Relaxed surfaces of Bi12AsO20 (I23)

Miller indices refer to the conventional cell with roughly a = 10.2 Å. A slab's termination, or an adsorbate's site, needn't be the most stable one. Unless it was free, the lattice is the bulk crystal's, which may come from another functional.

A (201) slab (5 As, 60 Bi and 100 O atoms), relaxed in r2SCAN+rVV10 with the first 66 atoms held:
165
Lattice="10.1852 0 0 0 22.7748 0 0 0 27.045" pbc="T T F"
O 7.107 3.179 11.249
O 0.981 16.904 11.263
O 10.091 2.354 11.441
Bi 6.878 8.53 11.423
Bi 8.399 11.987 11.405
O 0.094 13.75 11.426
Bi 0.223 4.437 11.623
Bi 1.786 12.385 11.604
O 8.17 15.517 11.725
O 7.63 0.526 11.84
Bi 3.307 8.331 11.822
O 4.112 10.949 11.785
O 2.555 0.694 11.924
O 1.364 9.16 11.882
O 3.729 20.532 11.875
O 7.647 6.139 12.001
O 6.456 20.448 12.043
O 2.538 6.307 12.085
O 8.822 9.075 12.05
O 9.204 18.659 12.14
Bi 8.4 21.277 12.103
O 3.078 14.09 12.2
Bi 5.315 2.396 12.302
Bi 6.879 17.222 12.321
O 4.999 4.478 12.484
O 5.187 15.858 12.499
Bi 3.306 17.621 12.52
Bi 1.785 21.077 12.502
O 2.015 3.654 12.676
O 6.074 12.704 12.662
Bi 9.963 15.144 12.983
As 5.093 11.387 13.101
Bi 9.963 7.63 13.22
O 6.074 10.071 13.54
O 2.015 19.121 13.527
Bi 1.785 1.697 13.701
Bi 3.306 5.154 13.682
O 5.187 6.917 13.703
O 4.999 18.297 13.719
Bi 6.879 5.553 13.881
Bi 5.315 20.379 13.901
O 3.078 8.684 14.002
Bi 8.4 1.498 14.099
O 9.204 4.116 14.062
O 2.538 16.468 14.117
O 6.456 2.327 14.16
O 8.822 13.699 14.152
O 7.647 16.636 14.201
O 3.729 2.243 14.328
O 1.364 13.615 14.32
O 2.555 22.081 14.279
O 4.112 11.826 14.418
Bi 3.307 14.444 14.381
O 7.63 22.249 14.363
O 8.17 7.258 14.478
Bi 1.786 10.39 14.598
Bi 0.223 18.338 14.579
O 0.094 9.025 14.777
Bi 8.399 10.788 14.798
Bi 6.878 14.245 14.779
O 10.091 20.42 14.761
O 0.981 5.871 14.94
O 7.107 19.596 14.953
Bi 4.87 8.312 15.26
As 0 4.555 15.379
Bi 4.87 0.798 15.497
Bi 3.261 22.39 7.415
O 2.762 14.296 7.524
O 3.83 1.795 7.629
O 1.277 0.103 7.713
O 4.066 11.222 7.687
Bi 2.237 12.176 7.811
Bi 4.668 16.217 7.837
O 2.599 17.119 7.947
O 5.028 18.246 8.014
O 2.319 20.341 7.972
Bi 3.381 8.733 8.138
O 5.74 3.761 8.314
Bi 0.254 21.16 8.659
As 4.943 2.384 8.769
O 1.886 9.978 8.88
Bi 1.783 15.474 8.974
Bi 3.372 19.041 9.176
Bi 6.993 19.314 9.197
O 5.193 20.589 9.222
O 5.968 1.116 9.296
O 6.316 15.819 9.51
O 3.277 22.511 9.521
O 2.736 7.364 9.615
O 4.824 9.276 9.55
Bi 5.231 11.302 9.638
Bi 8.279 15.154 9.61
O 9.109 17.625 9.57
O 9.001 4.365 9.815
O 7.778 7.566 9.789
O 2.614 12.87 9.775
O 3.713 15.81 9.829
O 1.565 4.442 9.95
O 7.549 13.2 9.943
Bi 1.752 1.333 10.024
Bi 7.237 5.381 9.997
O 8.217 20.901 9.979
Bi 0.155 9.206 10.055
Bi 8.296 1.855 10.211
O 3.983 2.796 10.16
Bi 3.379 5.232 10.151
O 10.106 11.271 10.291
O 0.919 19.469 10.294
O 0.429 22.375 10.338
O 7.123 10.506 10.432
Bi 4.999 22.052 10.725
As 10.125 18.17 10.799
Bi 4.921 14.426 10.982
O 7.219 12.352 15.794
O 0.905 3.183 15.915
O 10.135 11.473 15.9
Bi 6.859 17.644 15.945
Bi 8.331 21.081 15.973
O 0.255 0.177 16.104
Bi 1.784 21.39 16.147
Bi 0.311 13.488 16.175
O 8.301 1.904 16.277
O 7.634 9.597 16.323
O 4.053 20.02 16.281
O 3.715 6.897 16.437
O 2.459 9.691 16.44
O 7.603 15.316 16.539
O 1.267 18.103 16.497
O 8.78 18.282 16.491
Bi 8.314 7.61 16.587
Bi 3.221 17.4 16.56
O 9.22 5.05 16.672
O 2.634 15.29 16.708
O 3.223 0.187 16.818
O 6.351 6.966 16.824
O 6.101 21.74 16.969
O 5.122 2.187 17.052
Bi 6.917 3.573 17.087
Bi 3.338 3.82 17.148
O 2.05 12.66 17.114
O 5.239 13.595 17.231
Bi 1.787 7.314 17.27
Bi 10.15 1.748 17.424
Bi 5.881 11.431 17.396
As 5.055 20.557 17.538
O 6.043 19.193 17.959
Bi 3.386 13.915 18.227
Bi 9.64 17.488 18.238
O 2.27 2.45 18.329
O 5.037 4.548 18.268
Bi 2.183 10.55 18.348
O 2.611 5.65 18.354
Bi 4.686 6.612 18.432
Bi 6.885 14.875 18.43
O 5.083 15.979 18.495
O 3.336 18.061 18.648
O 2.802 8.455 18.729
O 3.931 11.577 18.72
O 7.523 16.983 18.842
Bi 3.297 0.639 18.891
O 4.228 21.022 18.923
O 1.507 22.365 18.984
O 9.945 19.294 19.102
Bi 1.799 20.122 19.254
Bi 5.314 17.83 19.471

A (210) slab (5 As, 60 Bi and 100 O atoms), relaxed in r2SCAN+rVV10 with the first 63 atoms held:
165
Lattice="10.1852 0 0 0 22.7748 0 0 0 27.0736" pbc="T T F"
O 3.729 3.504 11.294
O 5.187 6.23 11.344
O 10.091 17.602 11.336
Bi 5.315 16.742 11.378
O 8.17 5.456 11.685
O 4.112 19.181 11.698
Bi 1.785 2.877 11.839
O 2.538 10.372 11.785
Bi 8.399 22.194 11.859
Bi 8.4 3.276 12.039
O 7.647 10.287 11.953
Bi 9.963 6.714 12.057
O 0.981 13.226 12.221
O 7.107 17.794 12.16
Bi 1.786 21.995 12.257
Bi 6.879 12.168 12.539
O 2.015 16.368 12.636
O 6.074 20.936 12.576
Bi 4.87 4.674 12.739
O 2.555 1.1 12.843
Bi 3.307 8.112 12.758
Bi 3.306 11.969 12.938
O 7.63 1.016 13.011
Bi 6.878 8.51 12.957
O 3.078 5.931 13.111
O 9.204 14.981 13.098
Bi 0.223 17.421 13.419
O 0.094 5.157 13.452
O 8.822 7.883 13.502
As 0 13.665 13.537
O 4.999 16.56 13.46
O 1.364 19.278 13.487
O 1.364 8.052 13.587
O 4.999 10.77 13.614
O 8.822 19.447 13.571
O 0.094 22.173 13.621
Bi 0.223 9.909 13.655
O 9.204 12.349 13.976
O 3.078 21.398 13.962
O 7.63 3.539 14.062
Bi 3.306 15.361 14.136
Bi 6.878 18.82 14.117
O 2.555 3.455 14.231
Bi 3.307 19.218 14.316
Bi 4.87 22.656 14.335
O 2.015 10.962 14.438
O 6.074 6.394 14.498
Bi 6.879 15.162 14.534
Bi 1.786 5.335 14.817
O 7.107 9.536 14.913
O 0.981 14.104 14.853
Bi 8.4 1.279 15.035
Bi 9.963 20.616 15.016
O 7.647 17.042 15.12
Bi 1.785 1.678 15.234
Bi 8.399 5.136 15.215
O 2.538 16.958 15.289
O 4.112 8.149 15.376
O 8.17 21.874 15.389
O 10.091 9.727 15.737
Bi 5.315 10.588 15.696
O 5.187 21.099 15.73
O 3.729 1.051 15.78
O 2.199 1.129 7.358
Bi 2.937 21.778 7.5
Bi 0.115 20.371 7.601
Bi 1.873 12.811 7.898
O 1.25 4.111 7.976
O 2.274 19.658 8.073
O 2.394 7.943 8.192
Bi 3.163 2.688 8.281
Bi 0.292 8.331 8.487
O 8.547 21.435 8.561
Bi 6.545 22.017 8.646
O 2.808 14.496 8.667
O 9.527 6.041 8.797
O 1.136 21.83 8.862
Bi 0.175 1.037 8.997
O 4.882 1.535 9.043
O 8.697 10.277 9.046
O 1.279 10.373 8.953
O 10.117 18.795 8.99
O 5.323 7.667 9.121
O 3.416 12.02 9.119
As 0.218 4.639 9.194
O 0.273 13.084 9.186
Bi 3.513 6.54 9.35
O 9.368 3.365 9.649
Bi 3.176 9.866 9.721
Bi 4.776 13.599 9.747
O 7.623 16.781 9.699
Bi 6.875 9.695 9.81
O 2.752 17.144 9.777
O 1.972 1.891 9.897
O 5.994 20.284 9.899
Bi 6.874 6.07 9.968
Bi 1.875 18.972 10.063
O 7.029 0.339 10.361
Bi 9.916 11.482 10.417
Bi 8.371 18.574 10.442
Bi 1.838 15.427 10.518
O 1.171 5.031 10.563
O 7.703 7.936 10.607
Bi 8.457 15.026 10.747
O 2.606 7.804 10.789
O 8.12 12.757 10.813
O 4.027 21.874 10.975
O 10.034 0.606 11.076
Bi 5.224 1.543 11.07
O 6.456 3.35 11.245
O 5.2 12.017 11.177
O 3.717 14.642 11.256
As 5.02 20.558 11.303
O 6.521 14.873 11.504
O 6.521 12.457 15.57
O 6.456 1.205 15.828
As 5.02 6.772 15.771
O 3.717 12.687 15.818
O 5.2 15.313 15.897
Bi 5.224 3.012 16.003
O 10.034 3.949 15.997
O 4.027 5.456 16.099
Bi 8.457 12.304 16.327
O 8.12 14.573 16.261
O 2.606 19.526 16.284
O 7.703 19.393 16.467
O 1.171 22.299 16.511
Bi 8.371 8.756 16.631
Bi 1.838 11.903 16.556
O 7.029 4.216 16.712
Bi 9.916 15.847 16.657
Bi 1.875 8.358 17.01
Bi 6.874 21.26 17.105
O 1.972 2.664 17.177
O 5.994 7.046 17.174
O 2.752 10.186 17.296
Bi 4.776 13.731 17.326
Bi 6.875 17.634 17.264
O 9.368 1.19 17.424
O 7.623 10.549 17.375
Bi 3.176 17.464 17.353
Bi 3.513 20.789 17.723
O 0.273 14.246 17.887
As 0.218 22.69 17.879
O 4.882 3.02 18.031
O 3.416 15.31 17.955
O 8.697 17.053 18.027
O 5.323 19.663 17.952
Bi 0.175 3.518 18.077
O 10.117 8.535 18.083
O 1.279 16.957 18.121
O 1.136 5.5 18.212
O 9.527 21.289 18.277
Bi 6.545 5.313 18.428
O 2.808 12.834 18.407
O 8.547 5.895 18.512
Bi 0.292 18.999 18.587
Bi 3.163 1.867 18.793
O 2.394 19.387 18.882
O 2.274 7.672 19.001
O 1.25 0.444 19.098
Bi 1.873 14.518 19.175
Bi 0.115 6.959 19.473
Bi 2.937 5.552 19.573
O 2.199 3.426 19.716

A (411) slab (5 As, 60 Bi and 100 O atoms), relaxed in r2SCAN+rVV10 with the first 87 atoms held:
165
Lattice="14.4041 0 0 -7.202 15.2778 0 0 0 28.9542" pbc="T T F"
O 4.431 2.46 11.566
O 0 12.2 11.645
O -1.861 7.313 11.736
O 4.353 9.159 11.698
O 10.051 9.159 11.698
O -1.728 14.766 11.862
O 6.36 4.341 12.031
O -2.703 11.763 12.045
Bi 5.022 14.028 12.048
O 1.387 1.371 12.121
O 13.017 1.371 12.121
O 4.632 11.882 12.106
O 7.202 13.617 12.146
O 7.202 7.507 12.21
Bi -1.105 10.422 12.386
Bi 8.622 0.06 12.512
Bi -1.075 5.018 12.606
Bi 8.278 5.019 12.607
O 0.842 5.907 12.585
Bi -4.707 11.139 12.641
O 2.57 13.575 12.704
O -4.499 13.706 12.732
O 1.861 10.571 12.888
Bi 10.802 7.548 13.029
O 8.93 2.998 13.102
O 7.202 10.123 13.135
Bi 5.782 2.144 13.249
O 2.771 7.662 13.405
As 7.202 8.488 13.597
Bi -2.495 13.817 13.588
Bi 2.18 3.455 13.711
Bi 3.602 9.576 13.746
Bi -6.097 14.535 13.84
O 0 3.712 14.046
O -2.771 9.251 13.967
O 4.353 0.672 14.098
O 10.051 0.672 14.098
O 5.341 14.103 14.136
O -1.728 6.279 14.262
O 11.701 3.275 14.446
Bi 5.022 5.54 14.449
O -0.842 11.131 14.432
O 4.632 3.395 14.506
O 7.202 5.13 14.547
O 5.815 8.161 14.522
O 8.59 8.161 14.522
O 0 14.297 14.61
Bi 13.299 1.934 14.787
Bi 1.42 6.85 14.913
Bi 9.697 2.651 15.041
Bi 1.075 11.809 15.008
Bi 6.127 11.808 15.007
O 8.044 12.697 14.986
O 2.57 5.087 15.105
O 9.905 5.218 15.133
O 1.861 2.084 15.288
Bi 3.6 14.338 15.429
O 7.202 1.635 15.535
O 1.728 9.788 15.503
Bi -1.42 8.934 15.65
O -4.431 14.452 15.806
As 7.202 0 15.998
Bi -2.495 5.33 15.989
Bi 3.602 1.088 16.146
Bi 9.382 10.245 16.112
Bi 8.307 6.047 16.241
O 11.633 0.763 16.367
O 7.202 10.502 16.446
O 5.341 5.616 16.537
O -2.849 7.462 16.499
O 2.849 7.462 16.499
O 5.474 13.069 16.663
O -0.842 2.644 16.833
O 4.499 10.065 16.847
Bi -2.18 12.33 16.849
O -2.57 10.185 16.907
O 0 11.92 16.948
O -1.387 14.951 16.923
O 1.387 14.951 16.923
O 0 5.809 17.011
Bi 6.097 8.724 17.188
Bi -5.782 13.641 17.314
Bi 1.075 3.322 17.408
Bi 6.127 3.32 17.408
O 8.044 4.209 17.386
Bi 2.495 9.441 17.442
O -4.632 11.877 17.505
O -1.105 5.947 7.659
Bi 0.813 6.625 7.813
Bi 6.336 6.732 7.888
O 8.311 7.281 8
O 1.455 4.779 8.429
Bi -1.239 3.698 8.687
Bi 9.317 5.245 8.927
O 7.158 5.15 9.021
O 3.305 2.503 9.106
O 11.391 2.7 9.178
O 5.603 7.93 9.399
O 5.598 0.577 9.46
Bi -2.131 7.129 9.594
O 4.572 4.997 9.664
O 0.099 7.413 9.654
Bi 9.051 8.78 9.706
O 6.189 12.56 9.84
O -0.008 0.396 9.92
Bi 6.017 3.504 10.02
Bi 2.592 4.217 10.086
O -2.003 5.095 10.075
Bi -0.925 13.877 10.093
Bi 8.011 13.42 10.164
Bi 3.714 0.853 10.329
O 9.837 6.776 10.296
O 2.748 6.911 10.369
O -0.01 3.128 10.536
O 1.05 14.237 10.487
O 8.982 3.94 10.581
O 8.612 11.435 10.897
Bi 6.056 10.668 11.017
Bi 4.797 7.095 11.123
O 10.085 0.827 11.212
As -0.003 1.519 11.159
Bi 10.799 2.734 11.212
Bi 2.072 12.112 11.277
Bi 1.258 7.745 11.493
O 2.776 12.184 17.447
O 9.092 8.743 17.519
Bi 3.715 6.048 17.945
O 0.101 8.385 17.921
O 1.765 1.348 17.998
Bi 13.013 0.554 18.069
As -0.132 6.795 18.381
Bi 4.786 12.102 18.417
O 9.716 6.039 18.452
Bi -3.634 7.883 18.466
Bi 9.47 1.67 18.574
O 4.54 7.785 18.605
Bi 1.331 13.128 18.631
O -2.052 12.818 18.918
O 4.536 14.246 18.901
O -4.494 14.288 18.954
O 7.291 2.544 19.117
O 5.35 4.53 19.077
O -1.597 6.503 19.154
O 7.243 12.681 19.188
O 11.731 1.656 19.321
O 0.058 3.385 19.335
O 4.411 1.579 19.509
Bi 12.073 3.906 19.463
Bi 8.294 4.685 19.538
O 1.119 6.269 19.479
Bi -1.51 14.937 19.586
O 1.964 15.265 19.735
Bi 2.196 0.852 19.998
O 9.806 3.359 19.974
O 0.011 0.005 20.108
O 2.831 12.629 20.196
Bi -3.91 12.706 20.271
O 2.644 3.693 20.445
As 7.182 13.624 20.599
Bi 4.707 3.314 20.656
Bi 0.723 4.645 20.845
Bi 3.708 14.392 20.846
O -2.898 14.337 21.082
O 5.764 13.317 21.431
O -5.764 13.435 21.444

A (301) slab (4 As, 48 Bi and 80 O atoms), relaxed in r2SCAN+rVV10 with the first 76 atoms held:
132
Lattice="10.1852 0 0 5.0926 16.1042 0 0 0 30.1976" pbc="T T F"
Bi 3.306 6.088 11.502
O 3.078 2.548 11.684
O 5.187 4.34 11.73
Bi 11.971 13.038 11.702
O 9.204 15.484 11.717
Bi 8.4 12.897 12.124
O 6.456 13.726 12.067
O 13.914 13.667 12.245
O 6.074 1.241 12.338
Bi 9.963 3.702 12.31
O 12.2 7.716 12.286
Bi 5.315 9.014 12.478
O 4.999 6.927 12.592
O 12.74 10.753 12.612
O 7.63 10.931 12.671
As 5.093 0 12.958
O 2.538 5.173 13.246
O 7.647 5.352 13.305
O 10.091 9.177 13.324
Bi 10.408 7.09 13.439
O 7.107 8.388 13.631
Bi 4.87 12.402 13.607
O 11.166 14.863 13.579
O 8.822 2.437 13.672
Bi 3.307 3.207 13.793
O 1.364 2.378 13.85
O 4.112 0.62 14.199
Bi 6.878 3.066 14.215
O 10.279 11.764 14.187
O 8.17 13.556 14.233
Bi 8.399 10.016 14.415
Bi 11.972 10.438 14.556
Bi 6.879 15.328 14.582
Bi 13.491 15.751 14.723
Bi 6.878 6.596 14.923
O 4.112 9.042 14.938
O 13.263 12.211 14.905
O 5.187 14.003 14.951
Bi 3.307 6.456 15.345
O 11.549 7.285 15.288
O 7.107 1.274 15.507
O 8.822 7.225 15.466
Bi 9.963 13.365 15.53
O 6.074 10.904 15.559
Bi 10.408 2.573 15.699
O 10.091 0.486 15.813
O 7.647 4.311 15.833
O 2.538 4.489 15.892
As 5.093 9.663 16.179
O 4.999 2.735 16.545
O 12.723 14.836 16.466
O 7.647 15.014 16.526
Bi 5.315 0.648 16.66
Bi 9.963 5.96 16.828
O 6.074 8.422 16.8
O 2.015 1.947 16.852
O 8.822 12.1 16.893
Bi 13.493 12.87 17.014
O 11.549 12.04 17.071
O 5.187 5.322 17.408
O 4.112 10.283 17.42
Bi 6.878 12.729 17.436
O 3.078 7.114 17.454
Bi 3.306 3.574 17.636
Bi 6.879 3.997 17.777
Bi 11.972 8.887 17.803
Bi 8.399 9.309 17.943
Bi 1.785 0.155 18.143
O 8.17 5.769 18.126
O 9.204 2.6 18.159
O 10.279 7.561 18.172
O 6.456 0.843 18.508
Bi 8.4 0.014 18.566
O 3.729 0.784 18.687
O 7.107 10.937 18.728
Bi 4.87 6.923 18.751
O 8.486 14.846 7.695
Bi 6.518 15.605 8.096
Bi 8.299 12.634 8.282
O 6.379 13.547 8.556
O 8.993 5.788 8.893
Bi 8.335 3.588 9.012
O 6.354 4.198 9.135
O 10.974 7.786 9.393
Bi 9.873 15.508 9.476
O 2.536 0.389 9.638
O 7.309 1.653 9.735
O 9.541 13.49 9.759
O 14.938 15.314 9.832
As 10.097 6.488 9.974
O 7.677 11.515 10.019
Bi 4.91 13.233 10.312
Bi 5.292 2.775 10.361
O 11.863 14.997 10.554
O 11.082 5.288 10.66
O 3.905 8.682 10.683
O 6.664 8.681 10.846
O 10.292 2.121 10.928
Bi 12.217 9.397 10.889
Bi 8.404 9.676 10.883
Bi 8.258 0.32 11.04
O 8.213 3.986 11.079
O 9.109 7.097 11.262
Bi 6.9 5.858 11.353
Bi 1.758 0.916 11.549
O 11.206 4.388 18.635
Bi 10.352 12.239 18.841
O 10.095 10.193 18.994
O 7.557 14.014 19.032
O 12.848 14.098 19.119
As 10.163 3.292 19.372
O 7.601 8.314 19.557
O 12.733 8.659 19.727
O 5.103 12.406 19.811
O 6.293 5.625 20.027
O 0.861 2.003 20.094
O 12.033 11.696 20.079
Bi 8.207 6.359 20.178
Bi 9.8 15.849 20.326
Bi 5.71 10.276 20.363
O 9.131 3.963 20.518
O 8.382 0.836 20.555
Bi 13.625 13.092 20.882
Bi 6.885 13.807 21.023
O 5.093 14.939 20.996
Bi 12.133 9.917 21.235
O 7.906 15.653 21.247
Bi 7.155 2.39 21.459
O 5.408 1.192 21.57
O 3.765 10.746 21.663
Bi 10.137 0.901 21.866
O 8.453 1.768 22.932

A (301) slab (4 As, 48 Bi and 80 O atoms), relaxed in r2SCAN+rVV10 with the first 64 atoms held:
132
Lattice="10.1852 0 0 5.0926 16.1042 0 0 0 29.2021" pbc="T T F"
Bi 3.306 6.088 11.502
O 3.078 2.548 11.684
O 5.187 4.34 11.73
Bi 11.971 13.038 11.702
O 9.204 15.484 11.717
Bi 8.4 12.897 12.124
O 6.456 13.726 12.067
O 13.914 13.667 12.245
O 6.074 1.241 12.338
Bi 9.963 3.702 12.31
O 12.2 7.716 12.286
Bi 5.315 9.014 12.478
O 4.999 6.927 12.592
O 12.74 10.753 12.612
O 7.63 10.931 12.671
As 5.093 0 12.958
O 2.538 5.173 13.246
O 7.647 5.352 13.305
O 10.091 9.177 13.324
Bi 10.408 7.09 13.439
O 7.107 8.388 13.631
Bi 4.87 12.402 13.607
O 11.166 14.863 13.579
O 8.822 2.437 13.672
Bi 3.307 3.207 13.793
O 1.364 2.378 13.85
O 4.112 0.62 14.199
Bi 6.878 3.066 14.215
O 10.279 11.764 14.187
O 8.17 13.556 14.233
Bi 8.399 10.016 14.415
Bi 11.972 10.438 14.556
Bi 6.879 15.328 14.582
Bi 13.491 15.751 14.723
Bi 6.878 6.596 14.923
O 4.112 9.042 14.938
O 13.263 12.211 14.905
O 5.187 14.003 14.951
Bi 3.307 6.456 15.345
O 11.549 7.285 15.288
O 7.107 1.274 15.507
O 8.822 7.225 15.466
Bi 9.963 13.365 15.53
O 6.074 10.904 15.559
Bi 10.408 2.573 15.699
O 10.091 0.486 15.813
O 7.647 4.311 15.833
O 2.538 4.489 15.892
As 5.093 9.663 16.179
O 4.999 2.735 16.545
O 12.723 14.836 16.466
O 7.647 15.014 16.526
Bi 5.315 0.648 16.66
Bi 9.963 5.96 16.828
O 6.074 8.422 16.8
O 2.015 1.947 16.852
O 8.822 12.1 16.893
Bi 13.493 12.87 17.014
O 11.549 12.04 17.071
O 5.187 5.322 17.408
O 4.112 10.283 17.42
Bi 6.878 12.729 17.436
O 3.078 7.114 17.454
Bi 3.306 3.574 17.636
O 8.48 14.828 7.712
Bi 6.463 15.552 8.105
Bi 8.308 12.614 8.261
O 6.361 13.477 8.435
O 8.974 5.781 8.915
Bi 8.343 3.559 9.021
O 6.358 4.153 9.138
O 10.945 7.802 9.406
Bi 9.83 15.495 9.451
O 2.507 0.326 9.654
O 7.346 1.605 9.719
O 9.528 13.48 9.764
O 14.903 15.21 9.757
As 10.085 6.492 9.982
O 7.685 11.519 10.023
O 13.047 12.201 10.124
Bi 4.921 13.092 10.282
Bi 5.313 2.746 10.391
O 11.873 14.931 10.535
O 11.077 5.294 10.663
O 3.928 8.641 10.686
O 6.663 8.694 10.844
O 10.303 2.115 10.929
Bi 12.266 9.417 10.865
Bi 8.407 9.675 10.886
Bi 8.292 0.239 10.995
O 8.204 3.965 11.086
O 9.101 7.095 11.28
Bi 6.902 5.848 11.352
Bi 1.762 0.915 11.565
Bi 11.966 8.796 17.739
Bi 6.865 3.993 17.819
Bi 1.797 0.125 18.142
O 9.208 2.607 18.062
O 8.232 5.736 18.111
Bi 8.378 9.357 18.064
O 10.281 7.535 18.185
Bi 8.354 0.055 18.644
O 6.308 0.719 18.589
O 3.711 0.865 18.57
O 11.211 4.395 18.587
O 7.106 10.988 18.76
Bi 10.384 12.31 18.928
O 7.66 13.983 18.985
Bi 4.655 6.56 19.084
O 10.11 10.238 19.093
O 12.732 14.155 19.13
As 10.173 3.281 19.289
O 4.741 12.226 19.251
O 12.904 8.914 19.626
Bi 5.124 10.14 19.583
O 7.571 8.344 19.667
O 0.955 1.988 19.938
O 6.41 5.502 20.089
Bi 8.279 6.397 20.137
O 4.921 15.172 20.069
Bi 4.738 0.003 20.225
O 12.04 11.855 20.281
O 9.232 3.946 20.506
O 8.306 1.004 20.688
Bi 13.885 13.256 20.711
Bi 7.057 2.702 21.13
Bi 7.536 13.685 21.093
O 7.572 15.867 21.063
Bi 12.227 10.024 21.249
O 5.209 1.651 21.313
Bi 0.379 0.516 21.421
O 3.996 10.633 21.474
